Relaxed structures: Pnma IrSi(010) on P4mm BaTiO3(110)

2 cells of IrSi(010) on 3 of BaTiO3(110), with [100] along [1-10]; the film is strained by +1.7% and −3.0% in the plane and +1.8% along its normal. The learned potential PET-MAD placed the film on the substrate, for up to three pairs of terminations. DFT then relaxed up to 6 Å on each side of the interface, with the rest of the substrate held and the rest of the film rigid, and the same atoms of each slab alone.

The interface (21 Ba, 32 Ir, 63 O, 32 Si and 21 Ti atoms), relaxed in r2SCAN+rVV10:
169
Lattice="0 5.6231 0 -12.1137 0 0 0 0 46.08" pbc="T T F"
O -10.14 1.396 6.648
O -6.103 1.396 6.648
O -2.065 1.396 6.648
Ba -8.078 5.618 7.67
Ba -4.04 5.618 7.67
Ba -0.002 5.618 7.67
O -8.149 2.929 7.831
O -4.111 2.929 7.831
O -0.073 2.929 7.831
Ti -10.055 2.592 7.912
Ti -6.017 2.592 7.912
Ti -1.979 2.592 7.912
O -10.158 4.353 9.155
O -6.12 4.353 9.155
O -2.082 4.353 9.155
O -10.129 1.456 9.319
O -6.091 1.456 9.319
O -2.053 1.456 9.319
Ti -10.01 5.542 10.625
Ti -5.972 5.542 10.625
Ti -1.934 5.542 10.625
O -8.167 5.612 10.623
O -4.129 5.612 10.623
O -0.091 5.612 10.623
Ba -12.098 2.79 10.668
Ba -8.06 2.79 10.668
Ba -4.022 2.79 10.668
O -10.139 1.406 12.051
O -6.101 1.406 12.051
O -2.063 1.406 12.051
O -10.139 4.217 12.051
O -6.101 4.217 12.051
O -2.063 4.217 12.051
Ba -12.101 0 13.456
Ba -8.063 0 13.456
Ba -4.025 0 13.456
Ti -10.026 2.812 13.456
O -8.161 2.812 13.456
Ti -5.989 2.812 13.456
O -4.123 2.812 13.456
Ti -1.951 2.812 13.456
O -0.085 2.812 13.456
O -10.139 1.406 14.862
O -6.101 1.406 14.862
O -2.063 1.406 14.862
O -10.139 4.217 14.862
O -6.101 4.217 14.862
O -2.063 4.217 14.862
Ti -10.026 0 16.268
O -8.161 0 16.268
Ti -5.989 0 16.268
O -4.123 0 16.268
Ti -1.951 0 16.268
O -0.085 0 16.268
Ba -12.101 2.812 16.268
Ba -8.063 2.812 16.268
Ba -4.025 2.812 16.268
O -10.139 1.406 17.674
O -6.101 1.406 17.674
O -2.063 1.406 17.674
O -10.139 4.217 17.674
O -6.101 4.217 17.674
O -2.063 4.217 17.674
Ba -12.101 0 19.079
Ba -8.063 0 19.079
Ba -4.025 0 19.079
Ti -10.026 2.812 19.079
O -8.161 2.812 19.079
Ti -5.989 2.812 19.079
O -4.123 2.812 19.079
Ti -1.951 2.812 19.079
O -0.085 2.812 19.079
O -10.151 1.41 20.487
O -6.106 1.433 20.546
O -2.068 1.397 20.516
O -10.139 4.22 20.534
O -6.099 4.245 20.516
O -2.073 4.211 20.552
O -8.171 0.019 21.926
Ti -5.99 0.037 21.863
O -4.145 0.032 21.927
Ba -12.108 2.822 21.871
Ba -8.08 2.815 21.862
Ba -4.029 2.83 21.88
Ti -10.027 5.604 21.887
Ti -1.955 5.603 21.881
O -0.115 5.614 21.942
O -10.191 1.483 23.232
O -2.062 1.463 23.294
O -6.111 4.207 23.296
O -10.147 4.361 23.408
O -6.134 1.336 23.462
O -2.157 4.313 23.462
Ti -10.018 2.727 24.575
Ti -1.966 2.723 24.58
O -8.168 2.797 24.61
Ti -6.021 2.924 24.558
O -4.167 2.812 24.696
O -0.149 2.955 24.659
Ba -8.142 5.615 24.819
Ba -12.088 0.023 24.888
Ba -4.088 0.025 24.869
O -10.241 1.53 25.904
O -1.95 1.425 26.034
O -6.298 4.056 26.093
Si -2.177 1.056 27.652
Si -5.727 3.938 27.654
Si -11.653 3.7 27.821
Ir -9.548 4.63 27.83
Ir -10.088 1.799 27.903
Si -7.933 0.906 28.037
Ir -4.366 1.965 27.973
Ir -3.583 4.774 28.01
Ir -0.595 1.956 29.18
Ir -1.059 4.787 29.19
Si -11.014 0.133 29.345
Si -8.746 3.043 29.394
Si -2.754 2.985 29.376
Ir -7.091 4.814 29.446
Si -4.916 0.228 29.523
Ir -6.585 2.048 29.598
Ir -10.243 1.937 30.88
Si -1.849 0.964 30.991
Si -11.878 3.777 30.979
Ir -9.634 4.756 31.02
Si -8.057 0.94 31.113
Ir -4.07 1.984 31.13
Si -5.66 3.808 31.131
Ir -3.473 4.792 31.129
Ir -6.584 2.025 32.624
Ir -7.17 4.829 32.638
Si -10.987 0.176 32.684
Si -4.952 0.218 32.726
Ir -0.486 1.988 32.654
Si -8.831 3.006 32.653
Si -2.657 3.007 32.737
Ir -1.06 4.809 32.702
Si -7.96 0.985 34.347
Si -1.903 0.985 34.347
Ir -10.156 2.02 34.344
Ir -4.099 2.02 34.344
Si -11.822 3.795 34.345
Si -5.766 3.795 34.345
Ir -9.606 4.814 34.344
Ir -3.549 4.814 34.344
Si -10.954 0.191 36.032
Si -4.897 0.191 36.032
Ir -6.585 1.957 35.983
Ir -0.528 1.957 35.983
Si -8.81 3.004 36.037
Si -2.753 3.004 36.037
Ir -7.123 4.771 35.986
Ir -1.066 4.771 35.986
Si -7.896 1.026 37.763
Si -1.839 1.026 37.763
Ir -10.139 2.082 37.828
Ir -4.082 2.082 37.828
Si -11.871 3.838 37.762
Si -5.815 3.838 37.762
Ir -9.626 4.894 37.825
Ir -3.569 4.894 37.825
Si -11.112 0.303 39.27
Si -5.055 0.303 39.27
Ir -6.572 2.166 39.315
Ir -0.515 2.166 39.315
Si -8.658 3.116 39.275
Si -2.601 3.116 39.275
Ir -7.138 4.977 39.316
Ir -1.081 4.977 39.316

The strained slab of Pnma IrSi(010) alone (32 Ir and 32 Si atoms), relaxed in r2SCAN+rVV10:
64
Lattice="0 5.6231 0 -12.1137 0 0 0 0 25.6" pbc="T T F"
Ir -9.698 4.693 7.049
Ir -3.642 4.693 7.05
Si -8.175 0.943 7.061
Si -2.118 0.943 7.061
Ir -10.269 1.883 7.05
Ir -4.212 1.883 7.05
Si -11.793 3.756 7.062
Si -5.736 3.756 7.062
Ir -6.692 2.012 8.51
Ir -0.636 2.012 8.51
Ir -7.218 4.824 8.512
Ir -1.161 4.824 8.512
Si -11.04 0.219 8.607
Si -4.984 0.219 8.607
Si -8.926 3.031 8.607
Si -2.869 3.031 8.607
Si -8.046 1.026 10.294
Si -1.99 1.026 10.294
Ir -10.267 2.053 10.302
Ir -4.21 2.053 10.302
Si -11.921 3.836 10.294
Si -5.864 3.836 10.294
Ir -9.702 4.865 10.303
Ir -3.645 4.865 10.303
Ir -6.675 2.022 11.947
Ir -0.618 2.022 11.947
Ir -7.237 4.836 11.941
Ir -1.18 4.836 11.941
Si -11.083 0.236 11.97
Si -5.026 0.236 11.97
Si -8.883 3.047 11.964
Si -2.827 3.047 11.964
Si -8.061 1.03 13.634
Si -2.004 1.03 13.634
Ir -10.258 2.065 13.631
Ir -4.201 2.065 13.631
Si -11.924 3.84 13.632
Si -5.867 3.84 13.632
Ir -9.707 4.859 13.631
Ir -3.65 4.859 13.631
Si -11.055 0.236 15.319
Si -4.999 0.236 15.319
Ir -6.686 2.002 15.27
Ir -0.629 2.002 15.27
Si -8.911 3.049 15.324
Si -2.854 3.049 15.324
Ir -7.225 4.816 15.273
Ir -1.168 4.816 15.273
Si -11.973 3.883 17.049
Si -5.916 3.883 17.049
Si -7.998 1.071 17.05
Si -1.941 1.071 17.05
Ir -10.24 2.127 17.115
Ir -4.184 2.127 17.115
Ir -9.727 4.94 17.112
Ir -3.671 4.94 17.112
Si -11.213 0.348 18.557
Si -5.156 0.348 18.557
Ir -6.673 2.211 18.602
Ir -0.616 2.211 18.602
Si -8.759 3.161 18.562
Si -2.703 3.161 18.562
Ir -7.239 5.023 18.604
Ir -1.182 5.023 18.604
